Crystal record: BaAl4O7 (P63/m)

BaAl4O7 was derived from BaGa4O7 (P63/m; itself a constructed crystal) by replacing Ga by Al.

We optimised the atoms and lattice with plane-wave HSE06 in our DFT code, keeping the symmetry. We then ran TPSS (VASP) on the result. For comparison we relaxed it with r2SCAN (our DFT code) and the machine-learned potential MACE-MPA-0.

Computing times, on virtual CPUs of a shared AMD EPYC server
Method | k-points | One run
HSE06 (our DFT code) | 5×5×2 | 50 s on 2 CPUs
r2SCAN (our DFT code) | 5×5×2 | 35 s on 1 CPU
TPSS (VASP) | 5×5×2 | not given
r2SCAN-L (VASP) | 5×5×2 | not given
HISS (our DFT code) | 4×4×2 | 49 s on 2 CPUs
MACE-MPA-0 | n/a | under 1 s on 1 CPU
One run is the wall time to compute the 24-atom cell from scratch, at fixed geometry with those k-points, plus any analysis of its bands, orbitals and charges, which differs between methods. Semilocal runs correct the energies, forces and stresses of HISS (our DFT code) for a coarse k-mesh, and a single run's time leaves them out.

Band gap (eV): HSE06 gives 6.44, r2SCAN gives 5.30, TPSS gives 5.11
Formation energy (eV/atom): HSE06 gives −3.160, r2SCAN gives −3.319, MACE-MPA-0 gives −3.178
Volume per atom (Å³): HSE06 gives 11.53, r2SCAN gives 11.57, MACE-MPA-0 gives 11.97
Bulk modulus (GPa): HSE06 gives 167, r2SCAN gives 167, MACE-MPA-0 gives 148
Harmonic-mean electron mass (m_e): r2SCAN gives 0.486
Shear modulus (GPa): HSE06 gives 94, r2SCAN gives 94, MACE-MPA-0 gives 81
Debye temperature from elasticity (K): HSE06 gives 686, r2SCAN gives 687, MACE-MPA-0 gives 641

In HSE06 the gap is indirect.

At 0 K, PBEsol in our DFT code finds no imaginary vibration at the zone centre.

{"space_group": "P63/m (No. 176)", "abc_angstrom": [4.892, 4.892, 13.349], "angles": [90, 90, 120], "sites": [["O", "2a", 0, 0, 0.25], ["O", "12i", 0.0054, 0.3493, 0.0791], ["Al", "4e", 0, 0, 0.1165], ["Al", "4f", 0.6667, 0.3333, 0.0053], ["Ba", "2c", 0.3333, 0.6667, 0.25]]}